Relaxed point defects in CuAlHg2Te4 (I-42m)

Each is one defect in a periodic cell, named by the atoms that it adds and removes. Nearby atoms may have rearranged, and its site needn't be the most stable one. Unless it was free, the lattice is the bulk crystal's, which may come from another functional.

One Te vacancy (Al6Cu6Hg12Te23, charge +2), relaxed in r2SCAN+rVV10:
47
Lattice="3.1151 -9.3453 -6.3141 3.1151 9.3453 -6.3141 9.3453 -3.1151 6.3141" pbc="T T T"
Hg 6.205 -3.152 -9.57
Hg 9.655 -0.391 -9.094
Hg 5.858 3.426 -9.097
Te 4.628 -4.664 -7.719
Te 7.708 -1.677 -7.685
Te 4.587 1.461 -7.708
Al 6.682 -5.804 -6.699
Cu 3.177 -3.065 -6.3
Cu 9.341 -3.137 -6.305
Al 6.256 0.015 -6.274
Al 12.477 -0.01 -6.265
Al 6.211 6.226 -6.27
Te 13.952 -4.691 -4.882
Te 10.844 -1.565 -4.926
Te 4.642 -1.535 -4.892
Te 7.85 1.58 -4.916
Te 4.647 4.604 -4.923
Te 7.878 -4.608 -4.772
Hg 12.336 -3.139 -3.193
Hg 3.057 0.049 -3.191
Hg 6.3 3.127 -3.191
Hg 9.455 -6.314 -3.149
Hg 6.178 -3.018 -3.146
Hg 9.35 0.012 -3.135
Te 10.931 -10.891 -1.41
Te 7.806 -7.739 -1.366
Te 4.738 -4.656 -1.364
Te 10.927 -4.724 -1.374
Te 1.576 -1.54 -1.42
Te 7.776 -1.537 -1.402
Te 4.727 1.512 -1.43
Te 10.965 1.535 -1.433
Te 7.768 4.715 -1.419
Cu 12.095 5.851 -0.35
Al 9.338 3.086 -0.053
Cu 6.237 -6.231 0.008
Al 9.336 -3.13 0
Cu 6.282 0.013 -0.005
Cu 12.472 -0.017 -0.038
Te 11.003 -7.76 1.377
Te 7.748 -4.691 1.405
Te 4.682 -1.471 1.368
Te 10.928 -1.523 1.363
Te 7.797 1.507 1.382
Hg 9.353 -6.217 3.115
Hg 6.226 -3.088 3.131
Hg 9.364 -0.052 3.114

One Te vacancy (Al6Cu6Hg12Te23, charge -2), loosely relaxed in r2SCAN+rVV10:
47
Lattice="3.1151 -9.3453 -6.3141 3.1151 9.3453 -6.3141 9.3453 -3.1151 6.3141" pbc="T T T"
Hg 6.859 0.331 -9.841
Hg 6.438 -2.94 -9.425
Te 4.713 -4.434 -7.785
Te 4.881 1.694 -7.707
Te 7.961 -1.379 -7.63
Al 6.415 -5.978 -6.497
Cu 3.181 3.12 -6.304
Cu 3.069 -3.158 -6.198
Cu 9.437 -3.07 -6.249
Al 6.193 -0.026 -6.203
Cu 15.399 -3.285 -6.138
Hg 4.681 -7.535 -5.61
Te 7.867 1.564 -4.862
Te 4.683 4.722 -4.9
Te 13.813 -4.779 -4.797
Te 7.875 -4.562 -4.838
Te 4.626 -1.603 -4.787
Te 10.979 -1.533 -4.849
Hg 6.343 3.215 -3.203
Hg 9.358 -0.038 -3.081
Hg 9.216 -6.317 -2.993
Hg 6.114 -3.253 -2.982
Hg 3.109 0.036 -3.042
Hg 12.468 -2.964 -2.91
Te 7.666 -7.966 -1.422
Te 4.531 -4.868 -1.413
Te 4.827 1.611 -1.433
Te 10.98 1.563 -1.4
Te 7.846 4.764 -1.401
Te 10.994 -10.887 -1.277
Te 10.905 -4.712 -1.325
Te 7.734 -1.562 -1.333
Te 1.554 -1.511 -1.252
Cu 6.277 -6.24 -0.032
Al 9.261 3.008 -0.009
Al 9.429 -9.16 0.1
Al 3.309 -3.088 0.073
Al 9.34 -3.121 0.072
Cu 6.142 -0.075 0.104
Te 10.966 -1.516 1.436
Te 7.777 -4.71 1.484
Te 7.694 1.49 1.468
Te 11.218 -8.006 1.63
Te 4.446 -1.295 1.615
Hg 9.57 -6.272 3.081
Hg 6.222 -2.903 3.053
Hg 9.406 0.047 3.224

One Te vacancy (Al6Cu6Hg12Te23, charge -1, atomic moments summing to 0.7 μB), relaxed in r2SCAN+rVV10:
47
Lattice="3.1151 -9.3453 -6.3141 3.1151 9.3453 -6.3141 9.3453 -3.1151 6.3141" pbc="T T T"
Hg 6.858 0.327 -9.817
Hg 6.422 -2.992 -9.422
Te 4.694 -4.469 -7.752
Te 7.955 -1.403 -7.653
Te 4.893 1.693 -7.744
Al 6.457 -5.958 -6.491
Cu 3.194 3.133 -6.321
Cu 15.4 -3.283 -6.154
Cu 3.06 -3.159 -6.184
Cu 9.459 -3.076 -6.237
Al 6.198 -0.021 -6.212
Hg 4.68 -7.536 -5.613
Te 7.863 1.564 -4.87
Te 4.7 4.724 -4.91
Te 13.833 -4.755 -4.77
Te 7.887 -4.55 -4.819
Te 4.634 -1.601 -4.802
Te 10.974 -1.52 -4.84
Hg 6.336 3.204 -3.207
Hg 3.099 0.028 -3.065
Hg 9.338 -0.04 -3.078
Hg 9.228 -6.336 -2.975
Hg 6.099 -3.248 -2.976
Hg 12.428 -2.963 -2.897
Te 7.651 -7.968 -1.413
Te 4.522 -4.867 -1.407
Te 4.815 1.597 -1.417
Te 10.978 1.561 -1.413
Te 7.839 4.754 -1.403
Te 10.987 -10.885 -1.281
Te 10.901 -4.718 -1.319
Te 7.723 -1.556 -1.333
Te 1.557 -1.509 -1.264
Cu 6.279 -6.225 -0.032
Al 9.285 3.022 -0.018
Al 9.43 -9.159 0.103
Al 3.316 -3.064 0.068
Al 9.336 -3.114 0.069
Cu 6.151 -0.07 0.113
Te 10.983 -1.508 1.412
Te 7.776 -4.7 1.484
Te 7.712 1.508 1.462
Te 11.215 -8.002 1.638
Te 4.458 -1.282 1.627
Hg 9.552 -6.278 3.076
Hg 6.213 -2.914 3.06
Hg 9.402 0.031 3.205

One Te vacancy (Al6Cu6Hg12Te23, charge -3, atomic moments summing to 0.5 μB), relaxed in r2SCAN+rVV10:
47
Lattice="3.1151 -9.3453 -6.3141 3.1151 9.3453 -6.3141 9.3453 -3.1151 6.3141" pbc="T T T"
Hg 6.895 0.479 -9.783
Hg 6.49 -2.916 -9.381
Te 4.752 -4.443 -7.772
Te 8.008 -1.391 -7.593
Te 4.853 1.704 -7.647
Al 6.415 -5.989 -6.4
Cu 3.155 3.116 -6.269
Cu 3.082 -3.151 -6.215
Cu 9.486 -3.058 -6.235
Al 6.218 -0.029 -6.201
Cu 15.393 -3.292 -6.12
Hg 4.666 -7.64 -5.762
Te 7.881 1.574 -4.858
Te 4.682 4.733 -4.901
Te 13.846 -4.785 -4.763
Te 7.927 -4.525 -4.818
Te 4.632 -1.59 -4.782
Te 11.004 -1.517 -4.819
Hg 6.346 3.231 -3.2
Hg 9.366 -0.017 -3.06
Hg 9.18 -6.328 -2.987
Hg 6.122 -3.26 -2.99
Hg 3.117 0.045 -3.006
Hg 12.504 -2.974 -2.902
Te 4.506 -4.891 -1.463
Te 7.626 -8.001 -1.445
Te 4.84 1.646 -1.422
Te 10.99 1.575 -1.377
Te 7.864 4.761 -1.381
Te 10.936 -10.949 -1.303
Te 10.9 -4.71 -1.327
Te 7.739 -1.563 -1.33
Te 1.497 -1.542 -1.302
Cu 6.268 -6.237 -0.068
Al 3.272 -3.097 0.003
Al 9.267 3.01 0.023
Al 9.415 -9.187 0.057
Al 9.335 -3.131 0.084
Cu 6.159 -0.056 0.093
Te 7.743 -4.708 1.471
Te 10.948 -1.519 1.465
Te 4.382 -1.277 1.518
Te 7.703 1.485 1.499
Te 11.23 -8.046 1.555
Hg 9.586 -6.31 3.02
Hg 6.156 -2.842 3.021
Hg 9.389 0.031 3.283

One Al vacancy (Al5Cu6Hg12Te24, charge -3), relaxed in r2SCAN+rVV10:
47
Lattice="3.1151 -9.3453 -6.3141 3.1151 9.3453 -6.3141 9.3453 -3.1151 6.3141" pbc="T T T"
Cu 6.215 0.01 -12.565
Hg 6.446 -3.028 -9.399
Hg 9.237 -0.2 -9.403
Hg 6.047 3.032 -9.364
Te 4.675 -4.637 -7.724
Te 7.717 -1.486 -7.546
Te 4.767 1.46 -7.545
Cu 9.293 -3.106 -6.403
Cu 3.164 3.06 -6.402
Al 6.23 -6.254 -6.319
Cu 3.155 -3.07 -6.251
Al 12.42 0.001 -6.303
Al 6.238 6.197 -6.311
Cu 9.333 3.078 -6.231
Te 4.749 -1.466 -5.091
Te 7.711 1.48 -5.097
Te 4.659 -7.792 -4.855
Te 7.776 -4.637 -4.908
Te 10.834 -1.581 -4.92
Te 4.653 4.629 -4.913
Te 14.026 -4.653 -4.829
Hg 9.243 0.196 -3.254
Hg 6.41 3.014 -3.266
Hg 5.999 -3.027 -3.243
Hg 3.216 -0.2 -3.237
Hg 9.323 6.231 -3.156
Hg 9.317 -6.193 -3.149
Hg 12.534 -2.862 -3.088
Te 7.782 -1.56 -1.483
Te 4.685 1.546 -1.463
Te 10.921 -10.914 -1.394
Te 7.746 -7.784 -1.432
Te 4.702 -4.717 -1.402
Te 10.948 -4.674 -1.426
Te 1.537 -1.522 -1.372
Te 10.927 1.526 -1.396
Te 7.765 4.67 -1.396
Cu 6.26 0.009 -0.072
Al 9.36 -3.091 -0.03
Al 9.385 3.137 0.017
Te 10.935 -7.775 1.387
Te 7.786 -4.676 1.399
Te 10.951 -1.551 1.411
Te 4.711 -1.515 1.372
Te 7.767 1.547 1.392
Hg 9.366 -6.24 3.163
Hg 9.389 0.006 3.151

One Al vacancy (Al5Cu6Hg12Te24, charge -2, atomic moments summing to 0.7 μB), relaxed in r2SCAN+rVV10:
47
Lattice="3.1151 -9.3453 -6.3141 3.1151 9.3453 -6.3141 9.3453 -3.1151 6.3141" pbc="T T T"
Cu 6.22 0.016 -12.57
Hg 6.394 -3.036 -9.39
Hg 9.26 -0.162 -9.42
Hg 6.072 3.044 -9.379
Te 4.667 -4.638 -7.716
Te 7.753 -1.507 -7.577
Te 4.746 1.491 -7.555
Cu 9.315 -3.123 -6.362
Cu 3.144 3.08 -6.351
Al 6.236 -6.255 -6.32
Al 12.426 -0.002 -6.311
Al 6.232 6.203 -6.316
Cu 3.156 -3.067 -6.243
Cu 9.335 3.084 -6.237
Te 4.759 -1.457 -5.119
Te 7.718 1.483 -5.109
Te 4.656 -7.793 -4.856
Te 7.766 -4.633 -4.9
Te 10.842 -1.583 -4.906
Te 4.655 4.625 -4.891
Te 14.035 -4.65 -4.84
Hg 9.329 -6.197 -3.151
Hg 5.983 -3.012 -3.241
Hg 3.221 -0.215 -3.24
Hg 9.229 0.185 -3.247
Hg 6.407 2.993 -3.25
Hg 12.531 -2.91 -3.082
Te 7.769 -1.555 -1.485
Te 4.681 1.533 -1.467
Te 10.927 -10.917 -1.397
Te 7.745 -7.777 -1.425
Te 4.699 -4.714 -1.401
Te 10.944 -4.679 -1.422
Te 1.533 -1.521 -1.375
Te 10.933 1.526 -1.409
Te 7.771 4.676 -1.409
Cu 6.254 0.005 -0.072
Al 9.352 -3.086 -0.037
Al 9.38 3.126 0.026
Te 10.938 -7.779 1.389
Te 7.786 -4.677 1.395
Te 10.95 -1.557 1.418
Te 4.707 -1.517 1.376
Te 7.758 1.538 1.389
Hg 9.375 -6.228 3.15
Hg 6.225 -3.107 3.148
Hg 9.38 0.018 3.155

One interstitial Te atom (Al6Cu6Hg12Te25, charge -2), relaxed in r2SCAN+rVV10:
49
Lattice="3.1151 -9.3453 -6.3141 3.1151 9.3453 -6.3141 9.3453 -3.1151 6.3141" pbc="T T T"
Hg 6.066 2.814 -9.74
Hg 6.313 -2.838 -9.366
Te 4.695 -4.43 -7.71
Te 7.973 -1.321 -7.703
Te 4.615 1.717 -7.664
Te 7.533 4.064 -7.175
Cu 9.859 -2.708 -6.468
Cu 3.199 -2.897 -6.286
Al 6.394 0.317 -6.297
Cu 3.089 3.282 -6.192
Al 6.256 -5.792 -6.057
Al 6.384 6.166 -6.119
Cu 9.52 2.9 -5.902
Te 8.29 -4.278 -5.125
Te 4.85 -7.832 -4.984
Te 4.753 -1.245 -4.957
Te 14.142 -4.433 -4.875
Te 10.93 -1.1 -4.807
Te 4.631 4.769 -4.708
Te 8.014 1.344 -4.519
Hg 5.098 -4.385 -4.015
Hg 7.28 -1.94 -3.765
Hg 12.367 -2.879 -3.274
Hg 6.533 -9.329 -3.228
Hg 6.383 3.146 -3.165
Hg 9.272 -5.874 -3.04
Hg 3.327 0.313 -2.99
Hg 12.631 3.094 -2.823
Te 7.999 4.832 -1.478
Te 11.132 -10.803 -1.405
Te 7.863 -7.641 -1.388
Te 10.876 1.545 -1.406
Te 10.986 -4.456 -1.349
Te 6.463 -3.34 -1.343
Te 1.88 -1.527 -1.346
Te 8.382 -0.856 -1.33
Te 4.784 1.857 -1.184
Cu 0.196 -0.006 -0.072
Al 9.512 -9.228 -0.025
Al 9.182 -3.013 -0.03
Cu 6.495 0.317 0.016
Al 9.531 3.259 0.02
Te 4.972 -1.45 1.333
Te 11.02 -7.602 1.42
Te 10.989 -1.517 1.474
Te 8.024 -4.786 1.587
Te 7.871 1.856 1.562
Hg 6.5 -3.022 3.111
Hg 9.494 0.162 3.102

One interstitial Te atom (Al6Cu6Hg12Te25, charge -1, atomic moments summing to 0.7 μB), loosely relaxed in r2SCAN+rVV10:
49
Lattice="3.1151 -9.3453 -6.3141 3.1151 9.3453 -6.3141 9.3453 -3.1151 6.3141" pbc="T T T"
Hg 6.324 -2.938 -9.464
Te 4.57 1.778 -7.832
Te 4.862 -4.597 -7.702
Te 7.879 -1.395 -7.691
Te 7.602 3.892 -7.183
Al 6.346 0.402 -6.488
Al 6.528 -6.119 -6.313
Cu 9.564 -2.829 -6.269
Cu 3.18 3.407 -6.298
Cu 3.407 -3.103 -6.158
Cu 9.652 2.878 -6.01
Te 4.724 -1.126 -5.085
Te 4.902 -7.755 -4.972
Te 14.144 -4.451 -4.869
Te 7.95 -4.382 -4.921
Te 4.763 4.897 -4.882
Te 10.85 -1.191 -4.767
Te 7.97 1.395 -4.655
Hg 5.012 -4.082 -4.072
Hg 7.166 -1.259 -3.597
Hg 3.077 -6.315 -3.411
Hg 12.319 -2.964 -3.268
Hg 6.346 3.265 -3.248
Hg 6.376 -9.277 -3.105
Hg 9.324 -5.884 -3.02
Hg 3.235 0.203 -2.988
Hg 12.499 3.161 -2.93
Te 6.029 -3.13 -1.509
Te 10.824 1.56 -1.48
Te 11.149 -10.895 -1.365
Te 7.963 -7.733 -1.384
Te 1.831 -1.559 -1.366
Te 11.131 -4.609 -1.277
Te 5.004 1.603 -1.334
Te 7.852 4.814 -1.349
Te 8.455 -1.026 -1.118
Al 9.491 -9.37 0.02
Al 3.556 -3.084 -0.01
Cu 0.251 -0.003 -0.007
Al 9.528 3.253 0.016
Al 9.561 -3.025 0.168
Cu 6.548 0.158 0.194
Te 10.937 -7.613 1.391
Te 7.934 -4.638 1.491
Te 4.92 -1.384 1.522
Te 11.129 -1.34 1.528
Te 7.885 1.86 1.59
Hg 6.368 -3.066 3.242
Hg 9.405 0.154 3.185

One interstitial Te atom (Al6Cu6Hg12Te25, charge -3, atomic moments summing to 0.6 μB), loosely relaxed in r2SCAN+rVV10:
49
Lattice="3.1151 -9.3453 -6.3141 3.1151 9.3453 -6.3141 9.3453 -3.1151 6.3141" pbc="T T T"
Hg 6.232 -2.88 -9.339
Te 4.682 -4.573 -7.752
Te 7.916 -1.305 -7.744
Te 4.626 1.739 -7.737
Al 6.327 0.31 -6.306
Al 6.255 -5.986 -6.158
Cu 9.471 -2.699 -6.175
Cu 3.146 3.276 -6.215
Al 6.313 6.193 -6.102
Cu 9.463 2.847 -5.963
Te 8.516 -4.953 -5.292
Te 4.707 -1.419 -5.169
Te 4.748 -7.854 -4.966
Te 14.129 -4.469 -4.896
Te 10.993 -1.115 -4.819
Te 4.641 4.759 -4.68
Te 10.938 -7.342 -4.531
Te 7.935 1.382 -4.508
Hg 5.339 -4.317 -4.223
Hg 7.779 -1.832 -4.155
Hg 3.076 -6.267 -3.326
Hg 12.378 -2.927 -3.261
Hg 6.496 -9.224 -3.227
Hg 6.392 3.208 -3.05
Hg 3.731 -0.152 -2.924
Hg 12.415 3.134 -2.918
Hg 8.342 -5.01 -2.511
Te 6.422 -3.05 -1.641
Te 11.192 -10.777 -1.486
Te 7.896 -7.644 -1.385
Te 10.909 -4.503 -1.429
Te 1.787 -1.583 -1.384
Te 10.826 1.518 -1.366
Te 7.965 4.909 -1.381
Te 4.852 1.648 -1.212
Te 8.444 -0.967 -1.051
Te 4.471 -5.16 -0.905
Al 9.572 -9.258 -0.063
Cu 12.434 -6.123 -0.132
Cu 0.148 -0.022 -0.102
Al 9.445 3.201 0.082
Al 9.62 -2.895 0.246
Cu 6.618 0.344 0.223
Te 10.976 -7.565 1.408
Te 4.929 -1.452 1.356
Te 7.96 -4.658 1.454
Te 11.353 -1.557 1.691
Hg 9.533 0.16 2.813
Hg 6.446 -3.02 3.158

One interstitial Hg atom (Al6Cu6Hg13Te24, charge +2), relaxed in r2SCAN+rVV10:
49
Lattice="3.1151 -9.3453 -6.3141 3.1151 9.3453 -6.3141 9.3453 -3.1151 6.3141" pbc="T T T"
Hg 6.277 -3.067 -9.508
Hg 6.219 3.023 -9.382
Te 4.784 -4.658 -7.723
Te 7.79 -1.533 -7.725
Te 4.529 1.629 -7.664
Cu 3.149 -3.21 -6.376
Al 6.208 0.066 -6.352
Al 6.276 -6.298 -6.295
Cu 9.339 -3.032 -6.325
Al 12.468 -0.029 -6.32
Cu 9.34 3.056 -6.3
Al 6.234 6.206 -6.29
Te 7.828 -4.622 -4.96
Te 4.555 -1.522 -5.013
Te 4.567 4.632 -4.963
Te 4.651 -7.813 -4.895
Te 14.072 -4.588 -4.901
Te 10.899 -1.596 -4.895
Te 7.74 1.629 -4.891
Hg 5.887 -3.339 -3.428
Hg 6.238 -9.434 -3.258
Hg 9.351 0.042 -3.28
Hg 12.486 -3.118 -3.151
Hg 6.154 3.203 -3.184
Hg 9.3 6.237 -3.174
Hg 8.985 -6 -2.876
Hg 3.452 -0.208 -2.833
Te 7.745 -1.786 -1.588
Te 10.965 1.793 -1.559
Te 10.903 -10.956 -1.429
Te 7.678 -7.88 -1.377
Te 10.974 -4.753 -1.415
Te 4.7 -4.737 -1.373
Te 1.514 -1.545 -1.357
Te 7.703 4.762 -1.427
Te 4.894 1.539 -1.298
Cu 12.459 -12.409 -0.004
Al 9.372 -3.224 0.006
Cu 6.567 -0.031 0.015
Hg 9.348 0.005 -0.013
Cu 12.178 0.025 0.008
Al 9.329 3.263 -0.003
Te 4.776 -1.52 1.324
Te 11.032 -7.873 1.362
Te 7.719 -4.726 1.396
Te 10.971 -1.739 1.59
Te 7.737 1.771 1.583
Hg 9.665 -6.031 2.86
Hg 9.352 0.043 3.297

One interstitial Hg atom (Al6Cu6Hg13Te24, charge +1, atomic moments summing to 0.7 μB), relaxed in r2SCAN+rVV10:
49
Lattice="3.1151 -9.3453 -6.3141 3.1151 9.3453 -6.3141 9.3453 -3.1151 6.3141" pbc="T T T"
Hg 6.257 -3.075 -9.499
Hg 6.186 3.028 -9.421
Te 4.751 -4.657 -7.722
Te 7.797 -1.545 -7.729
Te 4.544 1.6 -7.685
Cu 3.148 -3.167 -6.372
Cu 3.121 -9.312 -6.318
Al 6.275 -6.283 -6.307
Cu 9.35 -3.055 -6.336
Al 12.47 -0.022 -6.323
Al 6.215 0.051 -6.343
Cu 9.338 3.081 -6.306
Al 6.237 6.197 -6.283
Te 7.825 -4.626 -4.959
Te 4.593 -1.535 -4.986
Te 4.573 4.63 -4.952
Te 4.657 -7.813 -4.901
Te 14.058 -4.61 -4.915
Te 10.892 -1.587 -4.904
Te 7.756 1.626 -4.898
Hg 5.944 -3.323 -3.377
Hg 6.248 -9.422 -3.241
Hg 12.463 -3.133 -3.17
Hg 9.33 0.029 -3.236
Hg 6.155 3.179 -3.179
Hg 9.321 6.213 -3.168
Hg 9.06 -6.022 -2.914
Hg 3.396 -0.148 -2.884
Te 7.689 -1.772 -1.613
Te 11.004 1.785 -1.592
Te 10.913 -10.954 -1.426
Te 7.69 -7.853 -1.375
Te 4.666 -4.76 -1.387
Te 10.955 -4.702 -1.385
Te 7.728 4.73 -1.421
Te 1.547 -1.546 -1.349
Te 4.876 1.531 -1.295
Al 9.369 -3.132 0.007
Cu 6.529 -0.034 0.023
Hg 9.353 0.002 0.012
Cu 12.219 0.012 -0.004
Al 9.332 3.189 -0.002
Te 4.771 -1.537 1.345
Te 11.011 -7.833 1.351
Te 7.74 -4.688 1.362
Te 11.035 -1.739 1.626
Te 7.68 1.778 1.61
Hg 9.599 -6.045 2.914
Hg 9.349 0.036 3.245

One interstitial Al atom (Al7Cu6Hg12Te24, charge +3), relaxed in r2SCAN+rVV10:
49
Lattice="3.1151 -9.3453 -6.3141 3.1151 9.3453 -6.3141 9.3453 -3.1151 6.3141" pbc="T T T"
Hg 9.322 -0.091 -9.572
Hg 6.303 -3.061 -9.524
Hg 6.273 3.055 -9.357
Te 4.813 -4.605 -7.685
Te 7.792 -1.542 -7.718
Te 4.556 1.642 -7.686
Al 6.208 0.067 -6.366
Al 6.265 -6.294 -6.268
Cu 3.133 -3.206 -6.34
Cu 9.344 -3.046 -6.342
Al 12.475 -0.027 -6.318
Cu 9.365 3.05 -6.331
Al 6.235 6.21 -6.305
Te 4.529 -1.481 -5.004
Te 4.578 4.636 -4.974
Te 4.636 -7.81 -4.887
Te 7.857 -4.624 -4.949
Te 14.068 -4.599 -4.894
Te 10.929 -1.64 -4.924
Te 7.719 1.668 -4.931
Hg 5.883 -3.325 -3.475
Hg 9.357 0.043 -3.461
Hg 6.136 3.195 -3.181
Hg 9.277 6.242 -3.205
Hg 12.511 -3.112 -3.133
Hg 8.965 -5.992 -2.845
Hg 3.444 -0.249 -2.789
Te 7.875 -1.64 -1.506
Te 10.833 1.648 -1.493
Te 10.873 -10.996 -1.416
Te 7.683 -7.905 -1.392
Te 10.99 -4.764 -1.423
Te 4.751 -4.69 -1.376
Te 7.698 4.753 -1.448
Te 1.474 -1.553 -1.347
Te 4.862 1.549 -1.303
Cu 12.445 -12.406 0.017
Al 9.37 -3.269 0.007
Cu 6.49 -0.026 0.015
Al 9.348 0.002 0.008
Cu 12.24 0.021 -0.005
Al 9.323 3.288 -0.01
Te 4.751 -1.513 1.322
Te 11.033 -7.891 1.384
Te 7.712 -4.747 1.409
Te 10.85 -1.613 1.505
Te 7.859 1.632 1.508
Hg 9.681 -6.037 2.855
Hg 9.362 0.047 3.472

Te in place of one Cu atom (Al6Cu5Hg12Te25, charge +1), relaxed in r2SCAN+rVV10:
48
Lattice="3.1151 -9.3453 -6.3141 3.1151 9.3453 -6.3141 9.3453 -3.1151 6.3141" pbc="T T T"
Hg 6.088 -3.105 -9.568
Hg 9.447 -0.191 -9.323
Hg 5.905 3.252 -9.204
Te 7.736 -1.656 -7.764
Te 4.649 -4.654 -7.714
Te 4.531 1.427 -7.702
Al 6.353 -6.126 -6.351
Cu 9.385 -3.037 -6.359
Cu 3.13 -3.123 -6.319
Al 6.261 -0.018 -6.331
Cu 9.331 3.064 -6.27
Al 12.38 0.094 -6.184
Al 6.278 6.082 -6.211
Te 13.926 -4.732 -5.018
Te 4.711 -1.636 -4.96
Te 7.913 -4.546 -4.928
Te 10.854 -1.566 -4.873
Te 7.789 1.559 -4.884
Te 4.579 4.584 -4.905
Te 4.99 -7.395 -4.503
Hg 3.291 0.091 -3.329
Hg 12.399 -3.279 -3.241
Hg 6.231 -3.171 -3.16
Hg 6.206 3.123 -3.16
Hg 9.279 6.125 -3.178
Hg 9.298 -6.2 -3.15
Hg 9.286 -0.034 -3.129
Hg 12.321 3.052 -3.106
Te 10.696 -10.65 -1.562
Te 1.883 -1.798 -1.637
Te 7.742 -7.745 -1.378
Te 4.734 -4.761 -1.371
Te 10.903 -4.743 -1.373
Te 7.734 -1.598 -1.39
Te 4.705 1.514 -1.401
Te 10.863 1.469 -1.365
Te 7.726 4.683 -1.405
Te 0.676 0.634 -0.372
Al 9.33 -3.149 0.011
Cu 6.186 -0.076 -0.036
Cu 12.411 -0.077 -0.001
Al 9.229 3.033 0.015
Te 10.931 -7.714 1.441
Te 7.751 -4.725 1.42
Te 4.68 -1.565 1.406
Te 10.864 -1.548 1.437
Te 7.61 1.503 1.37
Hg 9.36 0.175 3.053

Cu in place of one Te atom (Al6Cu7Hg12Te23, charge +1), relaxed in r2SCAN+rVV10:
48
Lattice="3.1151 -9.3453 -6.3141 3.1151 9.3453 -6.3141 9.3453 -3.1151 6.3141" pbc="T T T"
Hg 6.205 -3.09 -9.545
Hg 9.593 -0.39 -9.112
Te 4.953 1.772 -7.935
Te 4.583 -4.6 -7.69
Te 7.686 -1.66 -7.614
Cu 3.245 3.094 -6.444
Al 6.151 0.09 -6.31
Cu 9.265 3.15 -6.292
Al 6.208 6.166 -6.335
Cu 3.687 -7.087 -6.238
Cu 9.287 -3.151 -6.231
Al 12.451 0.046 -6.199
Al 5.999 -6.229 -6.11
Te 10.841 -1.584 -4.873
Te 4.603 -1.549 -4.921
Te 7.747 1.624 -4.856
Te 4.632 4.629 -4.896
Te 7.715 -4.675 -4.83
Te 13.923 -4.609 -4.832
Hg 3.968 -6.516 -3.774
Hg 9.335 0.057 -3.161
Hg 9.279 6.052 -3.243
Hg 9.345 -6.172 -3.098
Hg 6.219 -3.013 -3.111
Hg 3.177 0.074 -3.147
Hg 6.16 3.126 -3.052
Hg 12.477 -2.911 -2.979
Te 4.666 -4.732 -1.504
Te 10.943 -10.822 -1.404
Te 10.921 -4.625 -1.383
Te 1.584 -1.474 -1.368
Te 7.737 -1.449 -1.371
Te 10.943 1.551 -1.397
Te 7.753 -7.742 -1.344
Te 4.551 1.612 -1.254
Te 7.739 4.718 -1.341
Cu 12.216 6.034 -0.174
Al 9.32 -3.055 0
Cu 6.178 0.069 0.011
Al 9.346 3.102 0.015
Cu 12.353 -6.225 0.055
Te 11.013 -1.513 1.332
Te 7.819 -4.747 1.387
Te 4.683 -1.525 1.384
Te 7.712 1.577 1.42
Te 11.008 -7.859 1.536
Hg 9.456 0.074 3.005
Hg 9.431 -6.237 3.203

Cu in place of one Te atom (Al6Cu7Hg12Te23, charge -1), loosely relaxed in r2SCAN+rVV10:
48
Lattice="3.1151 -9.3453 -6.3141 3.1151 9.3453 -6.3141 9.3453 -3.1151 6.3141" pbc="T T T"
Hg 6.499 -2.694 -9.656
Hg 8.715 0.319 -9.139
Te 4.663 -4.332 -7.923
Te 4.972 1.748 -7.784
Te 7.769 -1.688 -7.388
Cu 3.648 -6.595 -6.898
Al 6.062 -6.077 -6.503
Cu 3.266 3.066 -6.346
Cu 9.259 3.178 -6.268
Al 6.103 0.009 -6.192
Cu 9.352 -3.233 -6.069
Al 12.474 0.064 -6.108
Hg 4.625 -7.74 -4.89
Te 4.674 4.713 -4.877
Te 7.634 -4.744 -4.812
Te 13.945 -4.447 -4.841
Te 4.563 -1.635 -4.818
Te 7.769 1.584 -4.809
Te 10.864 -1.588 -4.746
Hg 9.193 6.121 -3.381
Hg 3.125 0.028 -3.102
Hg 6.239 3.193 -3.085
Hg 9.205 -6.276 -3.026
Hg 6.065 -3.221 -2.957
Hg 9.298 0.033 -3.027
Hg 12.454 -2.888 -2.785
Te 10.806 -10.82 -1.457
Te 4.471 -4.875 -1.443
Te 10.998 1.562 -1.352
Te 10.867 -4.722 -1.325
Te 1.564 -1.49 -1.301
Te 7.68 -1.537 -1.322
Te 4.653 1.608 -1.345
Te 7.801 4.757 -1.316
Te 7.726 -7.823 -1.238
Al 3.256 -3.101 0.046
Al 9.422 3.156 0.04
Cu 12.347 -6.345 0.105
Al 9.302 -3.105 0.056
Cu 6.144 0.001 0.102
Te 10.964 -1.516 1.39
Te 7.707 1.643 1.392
Te 7.843 -4.788 1.484
Te 11.212 -8.101 1.642
Te 4.526 -1.37 1.594
Hg 9.366 0.118 3.018
Hg 9.617 -6.36 3.137
Cu 9.164 -3.107 6.133
